Relaxed point defects in V3GaC (Cmcm)

Each is one defect in a periodic cell, named by the atoms that it adds and removes. Nearby atoms may have rearranged, and its site needn't be the most stable one. Unless it was free, the lattice is the bulk crystal's, which may come from another functional.

P in place of one V atom (C16Ga16PV47), relaxed in r2SCAN:
80
Lattice="5.9421 0 -7.9382 -5.9421 0 -7.9382 0 10.1712 0" pbc="T T T"
V 0.003 3.805 -15.622
Ga -1.343 2.527 -13.909
Ga 1.35 2.527 -13.909
V -1.487 5.466 -13.882
Ga 0.003 7.492 -13.891
P 0.003 0.094 -13.642
V 0.003 3.832 -12.189
V -1.495 8.792 -12.181
V 1.501 8.792 -12.182
C -1.491 5.105 -11.887
C 1.498 5.105 -11.887
C -2.943 10.167 -11.923
C 2.949 10.167 -11.923
C 0.003 10.111 -11.811
V -1.455 1.296 -11.563
V 1.461 1.296 -11.563
V -2.97 6.401 -11.58
V 2.977 6.401 -11.58
V 0.003 6.41 -11.542
Ga -2.943 2.61 -9.954
Ga 2.949 2.61 -9.954
Ga 0.003 2.609 -9.912
V -4.441 4.702 -9.929
V -1.485 4.709 -9.905
V 1.492 4.709 -9.905
V 4.447 4.702 -9.929
Ga -4.439 7.685 -9.909
Ga -1.507 7.666 -9.878
Ga 1.514 7.666 -9.878
Ga 4.445 7.685 -9.909
V 0.003 9.715 -9.863
V -2.968 9.791 -9.928
V 2.974 9.792 -9.928
V -4.473 1.334 -8.382
V 4.479 1.335 -8.38
V -1.493 1.306 -8.28
V 1.499 1.306 -8.28
V 0.003 6.38 -8.266
V -2.971 6.38 -8.249
V 2.977 6.38 -8.248
C -2.997 0.034 -7.94
C 0.003 0.01 -7.92
C 3.003 0.034 -7.939
C -4.45 5.091 -7.937
C -1.487 5.075 -7.919
C 1.494 5.075 -7.919
C 4.456 5.091 -7.937
V -2.977 3.761 -7.593
V 0.003 3.778 -7.589
V 2.983 3.761 -7.593
V -4.511 8.928 -7.576
V -1.511 8.898 -7.583
V 1.518 8.898 -7.583
V 4.517 8.928 -7.577
V 0.003 0.412 -5.959
V -3.103 0.472 -5.958
V 3.109 0.472 -5.958
Ga -1.496 2.476 -5.956
Ga 1.502 2.476 -5.955
Ga -2.984 7.575 -5.967
Ga 0.003 7.584 -5.96
Ga 2.99 7.575 -5.967
V -4.449 5.467 -5.944
V -1.487 5.491 -5.946
V 1.493 5.491 -5.946
V -2.982 3.779 -4.342
V 0.003 3.796 -4.34
V 2.988 3.779 -4.342
V -1.504 8.873 -4.329
V 1.51 8.873 -4.329
C 0.003 0.008 -4.01
C -1.486 5.086 -3.971
C 1.492 5.086 -3.971
V -1.499 1.296 -3.634
V 1.506 1.296 -3.634
V 0.003 6.399 -3.625
Ga 0.003 2.634 -2.055
V 0.003 9.733 -2.077
V 0.003 6.396 -0.336
C 0.003 0.075 -0.131

P in place of one Ga atom (C16Ga15PV48), relaxed in r2SCAN:
80
Lattice="5.9421 0 -7.9382 -5.9421 0 -7.9382 0 10.1712 0" pbc="T T T"
C 0.003 10.147 -15.849
V 0.003 3.803 -15.51
V 0.003 0.437 -13.891
V -1.483 5.647 -13.891
P 0.003 7.569 -13.891
V -1.469 8.821 -12.357
V 1.475 8.821 -12.357
V 0.003 3.803 -12.272
C -1.482 5.109 -11.931
C 1.489 5.109 -11.93
C 0.003 10.147 -11.932
C -2.964 10.153 -11.902
C 2.971 10.153 -11.902
V 0.003 6.438 -11.682
V -1.488 1.277 -11.574
V 1.495 1.277 -11.574
V -2.989 6.401 -11.562
V 2.995 6.401 -11.562
Ga -1.457 7.67 -9.957
Ga 1.463 7.67 -9.957
Ga -2.968 2.605 -9.921
Ga 0.003 2.594 -9.948
Ga 2.974 2.605 -9.921
V -4.46 4.709 -9.902
V -1.476 4.709 -9.942
V 1.482 4.709 -9.942
V 4.466 4.709 -9.902
Ga -4.479 7.67 -9.887
V -2.968 9.737 -9.922
V 2.974 9.737 -9.922
V 0.003 9.787 -9.946
V -4.448 1.276 -8.27
V -1.489 1.31 -8.271
V 1.496 1.31 -8.271
V 4.454 1.277 -8.269
V -2.947 6.402 -8.281
V 0.003 6.377 -8.262
V 2.954 6.402 -8.281
C 0.003 0.022 -7.957
C -4.454 5.109 -7.913
C -1.48 5.078 -7.947
C 1.487 5.078 -7.947
C 4.46 5.109 -7.913
C -2.971 10.152 -7.941
C 2.978 10.152 -7.941
V -1.462 8.875 -7.655
V 1.468 8.875 -7.655
V -2.975 3.798 -7.604
V 0.003 3.764 -7.625
V 2.981 3.798 -7.604
V -4.467 8.821 -7.486
V 4.473 8.821 -7.486
V -2.97 0.357 -5.952
V 0.003 0.401 -5.952
V 2.977 0.358 -5.952
Ga -4.43 2.481 -5.953
Ga -1.496 2.492 -5.953
Ga 1.502 2.492 -5.953
Ga 4.437 2.481 -5.953
V -1.463 5.434 -5.953
V 1.47 5.433 -5.953
V -4.453 5.647 -5.953
Ga -2.818 7.583 -5.952
Ga 0.003 7.582 -5.952
Ga 2.824 7.583 -5.952
V -2.975 3.797 -4.301
V 0.003 3.764 -4.28
V 2.982 3.797 -4.301
V -1.462 8.876 -4.25
V 1.468 8.876 -4.25
C -1.48 5.078 -3.958
C 1.487 5.078 -3.958
C 0.003 0.023 -3.948
V -1.489 1.31 -3.634
V 1.496 1.311 -3.634
V 0.003 6.377 -3.643
Ga 0.003 2.594 -1.957
V 0.003 9.787 -1.958
Ga -1.457 7.67 -1.948
V 0.003 6.438 -0.223

P in place of one C atom (C15Ga16PV48), relaxed in r2SCAN:
80
Lattice="5.9421 0 -7.9382 -5.9421 0 -7.9382 0 10.1712 0" pbc="T T T"
V 0.003 3.794 -15.527
Ga 0.003 7.603 -13.902
V 0.003 0.476 -13.727
V 0.003 3.785 -12.256
V -1.493 8.854 -12.235
V 1.499 8.854 -12.234
C -2.968 0.002 -11.906
C -1.476 5.09 -11.92
C 1.483 5.09 -11.92
C 0.003 10.137 -11.834
V -1.481 1.296 -11.579
V 1.487 1.295 -11.579
V -2.968 6.376 -11.569
V 0.003 6.397 -11.589
V 2.974 6.376 -11.569
Ga -2.91 2.62 -9.964
Ga 2.916 2.62 -9.964
Ga 0.003 2.612 -9.943
V -4.449 4.658 -9.912
V -1.472 4.718 -9.926
V 1.478 4.719 -9.926
V 4.455 4.658 -9.912
Ga -4.432 7.661 -9.932
Ga -1.483 7.664 -9.919
Ga 1.489 7.664 -9.919
Ga 4.438 7.661 -9.932
V 0.003 9.744 -9.904
V -2.958 9.77 -9.923
V 2.965 9.769 -9.923
V -1.451 1.318 -8.274
V 1.457 1.317 -8.273
V -4.303 1.425 -8.274
V 4.309 1.425 -8.274
V -2.964 6.398 -8.246
V 0.003 6.401 -8.246
V 2.97 6.399 -8.246
P -5.939 0.002 -7.937
C -2.926 0.002 -7.937
C 0.003 0.002 -7.937
C 2.932 0.002 -7.937
C -4.446 5.088 -7.937
C -1.474 5.087 -7.937
C 1.481 5.087 -7.937
C 4.453 5.088 -7.937
V -2.964 3.777 -7.629
V 0.003 3.773 -7.627
V 2.971 3.777 -7.629
V -4.303 8.75 -7.6
V 4.309 8.749 -7.6
V -1.45 8.857 -7.601
V 1.457 8.857 -7.601
V -2.958 0.405 -5.951
V 0.003 0.431 -5.97
V 2.965 0.405 -5.951
Ga -1.483 2.511 -5.956
Ga 1.49 2.511 -5.956
V -4.449 5.517 -5.962
V 4.455 5.517 -5.962
Ga -4.431 2.514 -5.943
Ga 4.438 2.514 -5.943
V -1.472 5.456 -5.949
V 1.478 5.456 -5.949
Ga -2.91 7.555 -5.91
Ga 0.003 7.562 -5.931
Ga 2.916 7.555 -5.91
V -2.968 3.798 -4.305
V 0.003 3.777 -4.286
V 2.974 3.798 -4.305
V -1.481 8.88 -4.295
V 1.487 8.88 -4.295
C -2.968 0.002 -3.968
C 0.003 0.038 -4.04
C -1.476 5.084 -3.955
C 1.483 5.084 -3.955
V -1.493 1.321 -3.64
V 1.499 1.321 -3.64
V 0.003 6.389 -3.619
V 0.003 9.699 -2.147
Ga 0.003 2.571 -1.972
V 0.003 6.381 -0.347
